Relaxed crystal structures

Na5Au10Ga16 (P63/m), relaxed in r2SCAN:
{"group": "P6_3/m", "cell": {"a": 10.709, "c": 11.527}, "sites": [["Na", "4f", "1/3", "2/3", 0.5919], ["Na", "6h", 0.1067, 0.2056, 0.25], ["Au", "2b", 0, 0, 0], ["Au", "6h", 0.3992, 0.1397, 0.25], ["Au", "12i", 0.1607, 0.7003, 0.1079], ["Ga", "2c", "1/3", "2/3", 0.25], ["Ga", "6h", 0.4591, 0.4051, 0.25], ["Ga", "12i", 0.0346, 0.4187, 0.0784], ["Ga", "12i", 0.129, 0.2779, 0.5547]]}

CaAuGa (Pnma), relaxed in PBEsol:
{"group": "Pnma", "cell": {"a": 7.218, "b": 4.523, "c": 7.611}, "sites": [["Ca", "4c", 0.0065, 0.25, 0.1979], ["Au", "4c", 0.2958, 0.25, 0.9053], ["Ga", "4c", 0.1784, 0.25, 0.5791]]}

AuGaSn (P-6m2), relaxed in r2SCAN:
{"group": "P-6m2", "cell": {"a": 4.26, "c": 8.139}, "sites": [["Sn", "1a", 0, 0, 0], ["Sn", "1b", 0, 0, 0.5], ["Au", "2h", "1/3", "2/3", 0.1899], ["Ga", "2i", "2/3", "1/3", 0.3071]]}

ZrAuGa (P-6m2), relaxed in PBEsol:
{"group": "P-6m2", "cell": {"a": 4.33, "c": 6.677}, "sites": [["Zr", "1a", 0, 0, 0], ["Zr", "1b", 0, 0, 0.5], ["Au", "2h", "1/3", "2/3", 0.2146], ["Ga", "2i", "2/3", "1/3", 0.2845]]}
